Relaxed structures: ScPt12Sn3

One point defect at a time was put into ScPt12Sn3: Sc-on-Sn antisite (site 1 of 2); Pt vacancy (site 5 of 5). The perfect cell has 32 atoms. Its lattice was held, and the atoms relaxed.

ScPt12Sn3 (P4/mmm), relaxed in r2SCAN:
{"group": "P4/mmm", "cell": {"a": 4.01, "c": 16.082}, "sites": [["Pt", "1c", 0.5, 0.5, 0], ["Pt", "1d", 0.5, 0.5, 0.5], ["Pt", "2h", 0.5, 0.5, 0.2494], ["Pt", "4i", 0, 0.5, 0.122], ["Pt", "4i", 0, 0.5, 0.3744], ["Sc", "1a", 0, 0, 0], ["Sn", "1b", 0, 0, 0.5], ["Sn", "2g", 0, 0, 0.2469]]}

ScPt12Sn3 (P4/mmm), relaxed in PBEsol:
{"group": "P4/mmm", "cell": {"a": 3.989, "c": 16.0}, "sites": [["Pt", "1c", 0.5, 0.5, 0], ["Pt", "1d", 0.5, 0.5, 0.5], ["Pt", "2h", 0.5, 0.5, 0.2492], ["Pt", "4i", 0, 0.5, 0.1217], ["Pt", "4i", 0, 0.5, 0.3742], ["Sc", "1a", 0, 0, 0], ["Sn", "1b", 0, 0, 0.5], ["Sn", "2g", 0, 0, 0.2466]]}

ScPt12Sn3 (P4/mmm), relaxed in r2SCAN+D3(BJ)-ATM:
{"group": "P4/mmm", "cell": {"a": 4.001, "c": 16.041}, "sites": [["Pt", "1c", 0.5, 0.5, 0], ["Pt", "1d", 0.5, 0.5, 0.5], ["Pt", "2h", 0.5, 0.5, 0.2494], ["Pt", "4i", 0, 0.5, 0.1221], ["Pt", "4i", 0, 0.5, 0.3744], ["Sc", "1a", 0, 0, 0], ["Sn", "1b", 0, 0, 0.5], ["Sn", "2g", 0, 0, 0.2469]]}

A neutral Sc-on-Sn antisite (site 1 of 2) in ScPt12Sn3 (P4/mmm), 32-atom cell, relaxed in r2SCAN:
{"group": "I4/mmm", "cell": {"a": 5.671, "c": 32.165}, "sites": [["Pt", "4c", 0, 0.5, 0], ["Pt", "4d", 0, 0.5, 0.25], ["Pt", "8g", 0, 0.5, 0.1252], ["Pt", "16m", 0.248, 0.248, 0.062], ["Pt", "16m", 0.2499, 0.2499, 0.1888], ["Sc", "2a", 0, 0, 0], ["Sc", "4e", 0, 0, 0.2501], ["Sn", "2b", 0, 0, 0.5], ["Sn", "4e", 0, 0, 0.1254], ["Sn", "4e", 0, 0, 0.3739]]}

A neutral Sc-on-Sn antisite (site 1 of 2) in ScPt12Sn3 (P4/mmm), 32-atom cell, relaxed in PBEsol:
{"group": "I4/mmm", "cell": {"a": 5.641, "c": 32.0}, "sites": [["Pt", "4c", 0, 0.5, 0], ["Pt", "4d", 0, 0.5, 0.25], ["Pt", "8g", 0, 0.5, 0.1252], ["Pt", "16m", 0.2477, 0.2477, 0.062], ["Pt", "16m", 0.25, 0.25, 0.311], ["Sc", "2a", 0, 0, 0], ["Sc", "4e", 0, 0, 0.2501], ["Sn", "2b", 0, 0, 0.5], ["Sn", "4e", 0, 0, 0.1257], ["Sn", "4e", 0, 0, 0.3741]]}

A neutral Sc-on-Sn antisite (site 1 of 2) in ScPt12Sn3 (P4/mmm), 32-atom cell, relaxed in r2SCAN+D3(BJ)-ATM:
{"group": "I4/mmm", "cell": {"a": 5.658, "c": 32.082}, "sites": [["Pt", "4c", 0, 0.5, 0], ["Pt", "4d", 0, 0.5, 0.25], ["Pt", "8g", 0, 0.5, 0.1252], ["Pt", "16m", 0.248, 0.248, 0.062], ["Pt", "16m", 0.2499, 0.2499, 0.1888], ["Sc", "2a", 0, 0, 0], ["Sc", "4e", 0, 0, 0.2501], ["Sn", "2b", 0, 0, 0.5], ["Sn", "4e", 0, 0, 0.1254], ["Sn", "4e", 0, 0, 0.374]]}

A neutral Pt vacancy (site 5 of 5) in ScPt12Sn3 (P4/mmm), 32-atom cell, relaxed in r2SCAN:
31
Lattice="-4.01 4.01 0 -4.01 -4.01 0 4.01 0 16.0823" pbc="T T T"
Pt -6.005 -2.005 0.016
Pt -2.015 -2.005 0.016
Sc -4.01 0.004 0.018
Sc 0 -0.004 0.018
Pt -4.01 -2.005 1.993
Pt -6.015 0 2.005
Pt -2.005 0 2.005
Pt -4.01 2.005 1.965
Pt -2 -2.005 4.035
Pt -2.01 2.005 4.035
Sn -4.01 -0.078 4.055
Sn 0 0.078 4.055
Pt -6.015 0 6.02
Pt -2.005 0 6.02
Pt -4.01 2.005 6.017
Pt -1.997 -2.005 8.015
Sn -4.01 -0.072 7.96
Sn 0 0.072 7.96
Pt -2.013 2.005 8.015
Pt -2.005 0 10.016
Pt 2.005 0 10.016
Pt 0 2.005 10.01
Pt 0 -2.005 10.087
Pt -2.048 -2.005 12.06
Sn -4.01 0.015 12.089
Sn 0 -0.015 12.089
Pt -1.962 2.005 12.06
Pt 0 -2.005 14.107
Pt -2.005 0 14.121
Pt 2.005 0 14.121
Pt 0 2.005 14.138

A neutral Pt vacancy (site 5 of 5) in ScPt12Sn3 (P4/mmm), 32-atom cell, relaxed in PBEsol:
31
Lattice="-3.9891 3.9891 0 -3.9891 -3.9891 0 3.9891 0 16" pbc="T T T"
Pt -5.975 -1.995 0.015
Pt -2.003 -1.995 0.015
Sc -3.989 0.004 0.017
Sc 0 -0.004 0.017
Pt -3.989 1.995 1.948
Pt -3.989 -1.995 1.977
Pt -5.984 0 1.985
Pt -1.995 0 1.985
Pt -1.972 -1.995 4.005
Sn -3.989 -0.087 4.032
Sn 0 0.087 4.032
Pt -2.017 1.995 4.005
Pt -5.984 0 5.987
Pt -1.995 0 5.987
Pt -3.989 1.995 5.986
Sn -3.989 -0.082 7.915
Sn 0 0.082 7.915
Pt -1.974 -1.995 7.979
Pt -2.015 1.995 7.979
Pt 0 -1.995 10.03
Pt -1.995 0 9.97
Pt 1.995 0 9.97
Pt 0 1.995 9.966
Pt -2.03 -1.995 12.002
Sn -3.989 0.014 12.033
Sn 0 -0.014 12.033
Pt -1.959 1.995 12.002
Pt 0 -1.995 14.046
Pt -1.995 0 14.055
Pt 1.995 0 14.055
Pt 0 1.995 14.068

A neutral Pt vacancy (site 5 of 5) in ScPt12Sn3 (P4/mmm), 32-atom cell, relaxed in r2SCAN+D3(BJ)-ATM:
31
Lattice="-4.0008 4.0008 0 -4.0008 -4.0008 0 4.0008 0 16.0412" pbc="T T T"
Pt -5.992 -2 0.016
Pt -2.01 -2 0.016
Sc -4.001 0.004 0.018
Sc 0 -0.004 0.018
Pt -4.001 -2 1.987
Pt -6.001 0 2.001
Pt -2 0 2.001
Pt -4.001 2 1.962
Pt -1.997 -2 4.026
Sn -4.001 -0.079 4.046
Sn 0 0.079 4.046
Pt -2.004 2 4.026
Pt -6.001 0 6.004
Pt -2 0 6.004
Pt -4.001 2 6.003
Sn -4.001 -0.072 7.939
Sn 0 0.072 7.939
Pt -1.997 -2 7.993
Pt -2.004 2 7.993
Pt -2 0 9.99
Pt 2 0 9.99
Pt 0 2 9.989
Pt 0 -2 10.054
Pt -2.039 -2 12.029
Pt -1.962 2 12.029
Sn -4.001 0.014 12.058
Sn 0 -0.014 12.058
Pt 0 -2 14.072
Pt -2 0 14.084
Pt 2 0 14.084
Pt 0 2 14.1
